Relaxed structures: Rh(001) on ZrSiO4(100) (zircon structure)

The metal film is strained to fit the substrate, and the learned potential PET-MAD placed it. DFT then relaxed the substrate's upper half and the film's two nearest planes, with the rest of the film rigid.

The substrate's slab alone (72 O, 18 Si and 18 Zr atoms), relaxed in r2SCAN+rVV10:
108
Lattice="5.9825 0 0 0 19.8221 0 0 0 27.6013" pbc="T T F"
O 2.499 1.651 5.501
O 3.483 4.954 5.5
O 2.499 8.258 5.501
O 3.483 11.562 5.5
O 2.499 14.865 5.501
O 3.483 18.169 5.5
O 4.843 0.46 6.547
O 4.842 2.841 6.546
O 1.14 3.763 6.546
O 1.141 6.144 6.547
O 4.843 7.068 6.547
O 4.842 9.449 6.546
O 1.14 10.371 6.546
O 1.141 12.751 6.547
O 4.843 13.675 6.547
O 4.842 16.056 6.546
O 1.14 16.978 6.546
O 1.141 19.358 6.547
Si 3.704 1.65 6.563
Si 2.279 4.953 6.563
Si 3.704 8.258 6.563
Si 2.279 11.56 6.563
Si 3.704 14.865 6.563
Si 2.279 18.168 6.563
Zr 0.819 1.65 6.723
Zr 5.163 4.954 6.722
Zr 0.819 8.258 6.723
Zr 5.163 11.561 6.722
Zr 0.819 14.865 6.723
Zr 5.163 18.168 6.722
O 2.723 1.651 7.91
O 3.261 4.954 7.909
O 2.723 8.258 7.91
O 3.261 11.562 7.909
O 2.723 14.866 7.91
O 3.261 18.169 7.909
O 0.336 1.653 8.768
O 5.646 4.955 8.768
O 0.336 8.26 8.768
O 5.646 11.562 8.768
O 0.336 14.867 8.768
O 5.646 18.169 8.768
O 4.164 0.433 9.986
Zr 2.243 1.652 9.986
Si 5.235 1.652 9.986
O 4.164 2.87 9.986
O 1.819 3.737 9.986
Si 0.748 4.956 9.986
Zr 3.739 4.955 9.986
O 1.819 6.174 9.986
O 4.164 7.041 9.986
Zr 2.243 8.259 9.986
Si 5.235 8.259 9.986
O 4.164 9.478 9.986
O 1.819 10.345 9.986
Si 0.748 11.563 9.986
Zr 3.739 11.563 9.986
O 1.819 12.781 9.986
O 4.164 13.648 9.986
Zr 2.243 14.867 9.986
Si 5.235 14.867 9.986
O 4.164 16.085 9.986
O 1.819 16.952 9.986
Si 0.748 18.17 9.986
Zr 3.739 18.17 9.986
O 1.819 19.389 9.986
O 0.337 1.652 11.204
O 5.645 4.956 11.204
O 0.337 8.259 11.204
O 5.645 11.563 11.204
O 0.337 14.866 11.204
O 5.645 18.171 11.204
O 2.724 1.651 12.06
O 3.259 4.956 12.06
O 2.724 8.259 12.06
O 3.259 11.564 12.06
O 2.724 14.866 12.06
O 3.259 18.171 12.06
Zr 0.819 1.65 13.249
Zr 5.164 4.953 13.25
Zr 0.819 8.257 13.249
Zr 5.164 11.56 13.25
Zr 0.819 14.864 13.249
Zr 5.164 18.167 13.25
O 4.842 0.46 13.425
Si 3.704 1.65 13.406
O 4.843 2.841 13.423
O 1.139 3.764 13.422
Si 2.279 4.953 13.407
O 1.141 6.144 13.424
O 4.842 7.067 13.425
Si 3.704 8.258 13.406
O 4.843 9.448 13.423
O 1.139 10.371 13.422
Si 2.279 11.56 13.407
O 1.141 12.751 13.424
O 4.842 13.674 13.425
Si 3.704 14.865 13.406
O 4.843 16.055 13.423
O 1.139 16.979 13.422
Si 2.279 18.168 13.407
O 1.141 19.359 13.424
O 2.499 1.65 14.469
O 3.484 4.95 14.47
O 2.499 8.257 14.469
O 3.484 11.558 14.47
O 2.499 14.864 14.469
O 3.484 18.165 14.47

The strained film alone (68 Rh atoms), relaxed in r2SCAN+rVV10:
68
Lattice="5.9825 0 0 0 19.8221 0 0 0 27.6013" pbc="T T F"
Rh 0.742 0.801 16.642
Rh 3.205 1.967 16.642
Rh 5.669 3.133 16.642
Rh 2.15 4.299 16.642
Rh 4.613 5.465 16.642
Rh 1.094 6.631 16.642
Rh 3.557 7.797 16.642
Rh 0.038 8.963 16.642
Rh 2.502 10.129 16.642
Rh 4.965 11.295 16.642
Rh 1.446 12.461 16.642
Rh 3.909 13.627 16.642
Rh 0.39 14.793 16.642
Rh 2.853 15.959 16.642
Rh 5.317 17.125 16.642
Rh 1.798 18.291 16.642
Rh 4.261 19.457 16.642
Rh 2.498 0.217 18.51
Rh 4.961 1.383 18.51
Rh 1.442 2.549 18.51
Rh 3.906 3.715 18.51
Rh 0.386 4.881 18.51
Rh 2.85 6.047 18.51
Rh 5.313 7.213 18.51
Rh 1.794 8.379 18.51
Rh 4.257 9.545 18.51
Rh 0.738 10.711 18.51
Rh 3.202 11.877 18.51
Rh 5.665 13.043 18.51
Rh 2.146 14.209 18.51
Rh 4.609 15.375 18.51
Rh 1.09 16.541 18.51
Rh 3.554 17.707 18.51
Rh 0.035 18.873 18.51
Rh 0.737 0.8 20.424
Rh 3.201 1.966 20.424
Rh 5.664 3.132 20.424
Rh 2.145 4.298 20.424
Rh 4.608 5.464 20.424
Rh 1.089 6.63 20.424
Rh 3.553 7.796 20.424
Rh 0.034 8.961 20.424
Rh 2.497 10.127 20.424
Rh 4.96 11.294 20.424
Rh 1.441 12.46 20.424
Rh 3.905 13.626 20.424
Rh 0.385 14.792 20.424
Rh 2.849 15.958 20.424
Rh 5.312 17.124 20.424
Rh 1.793 18.29 20.424
Rh 4.256 19.456 20.424
Rh 2.497 0.217 22.319
Rh 4.96 1.383 22.319
Rh 1.441 2.549 22.319
Rh 3.905 3.715 22.319
Rh 0.385 4.881 22.319
Rh 2.849 6.047 22.319
Rh 5.312 7.213 22.319
Rh 1.793 8.379 22.319
Rh 4.256 9.544 22.319
Rh 0.737 10.71 22.319
Rh 3.201 11.877 22.319
Rh 5.664 13.043 22.319
Rh 2.145 14.209 22.319
Rh 4.608 15.375 22.319
Rh 1.089 16.541 22.319
Rh 3.553 17.707 22.319
Rh 0.033 18.873 22.319
